Relaxed structures from a DFT study of the aqueous cleavage of the Si-H bond of Si(GeH3)(SiH3)2-H (a cluster model of SiGe) by OH⁻; 3 further explicit waters

They can include metastable forms and fragments. Learned potentials proposed many of the starting structures.

The reactants' complex (1 Ge, 17 H, 4 O and 3 Si atoms, charge -1, singlet), relaxed in B3LYP-D4 in a continuum of water:
25
pbc="F F F"
Si -2.133 -0.306 1.052
Si -0.561 -1.136 -0.475
Si -1.506 -2.966 -1.599
Ge 1.421 -1.876 0.642
H -0.213 -0.089 -1.474
O -1.444 2.755 -1.112
O 1.184 1.868 2.451
O 2.674 1.341 -1.166
O 0.895 2.831 0.037
H -2.473 -1.383 2.021
H -1.616 0.86 1.812
H -3.381 0.096 0.351
H -2.751 -2.573 -2.312
H -0.556 -3.53 -2.595
H -1.847 -4.035 -0.623
H 2.381 -2.558 -0.355
H 1.055 -2.899 1.737
H 2.182 -0.71 1.308
H -1.42 1.973 -1.681
H 1.412 0.938 2.304
H 1.067 2.251 1.515
H 2.948 0.699 -0.496
H 1.985 1.925 -0.697
H 1.221 3.742 0.025
H -0.525 2.782 -0.671

The products' complex (1 Ge, 17 H, 4 O and 3 Si atoms, charge -1, singlet), relaxed in B3LYP-D4 in a continuum of water:
25
pbc="F F F"
Si -0.381 -2.502 1.496
Si 0.126 -0.394 0.563
Si 2.475 -0.182 0.658
Ge -0.749 1.236 2.107
H 1.217 3.395 -1.123
O -0.473 -0.207 -0.93
O 1.205 0.552 -2.834
O -2.317 1.672 -1.302
O -1.707 -2.279 -2.022
H 0.175 -3.624 0.687
H 0.192 -2.619 2.868
H -1.851 -2.727 1.608
H 2.938 1.171 0.238
H 3.164 -1.175 -0.213
H 2.957 -0.403 2.052
H -0.308 0.956 3.565
H -0.292 2.677 1.772
H -2.298 1.256 2.105
H -2.696 1.837 -0.426
H 0.568 0.269 -2.113
H 1.391 1.48 -2.633
H 0.53 3.068 -1.132
H -1.629 0.961 -1.148
H -1.225 -1.5 -1.615
H -1.01 -2.917 -2.229

An intermediate (1 Ge, 17 H, 4 O and 3 Si atoms, charge -1, singlet), relaxed in B3LYP-D4 in a continuum of water:
25
pbc="F F F"
Si 0.642 2.132 -1.396
Si 0.094 0.557 0.236
Si 1.027 0.954 2.337
Ge -1.597 2.751 1.108
H -1.251 -0.066 0.175
O 0.926 -0.913 -0.315
O -0.06 -1.766 -2.73
O -1.05 -4.092 -1.47
O 0.154 -3.227 0.937
H 1.228 3.35 -0.772
H 1.65 1.631 -2.382
H -0.544 2.552 -2.194
H 1.551 2.345 2.423
H 2.174 0.045 2.652
H 0.038 0.767 3.435
H -1.192 4.229 1.525
H -2.5 2.4 2.368
H -2.767 3.114 0.096
H 1.895 -0.86 -0.35
H 0.677 -1.907 -3.343
H 0.361 -1.445 -1.894
H -0.744 -3.334 -2.014
H -0.688 -3.882 -0.581
H 0.457 -2.376 0.531
H -0.481 -2.962 1.619

An intermediate (1 Ge, 17 H, 4 O and 3 Si atoms, charge -1, singlet), relaxed in B3LYP-D4 in a continuum of water:
25
pbc="F F F"
Si 0.812 1.757 -2.684
Si 0.542 0.205 -0.944
Si 2.132 -1.51 -1.217
Ge 1.006 1.335 1.127
H -1.694 -1.737 0.738
O -1.019 -0.359 -1.01
O -2.47 0.106 2.278
O -2.861 1.596 -0.1
O 0.038 -2.755 2.257
H 2.192 2.313 -2.656
H 0.593 1.126 -4.015
H -0.149 2.885 -2.546
H 1.89 -2.279 -2.469
H 3.496 -0.919 -1.29
H 2.111 -2.473 -0.081
H 0.14 2.604 1.29
H 2.488 1.772 1.175
H 0.745 0.434 2.354
H -1.321 -1.008 -0.221
H -1.662 0.425 2.709
H -2.155 -0.65 1.699
H -2.816 1.219 0.805
H -2.27 0.99 -0.595
H 0.865 -2.729 1.754
H -0.635 -2.347 1.64
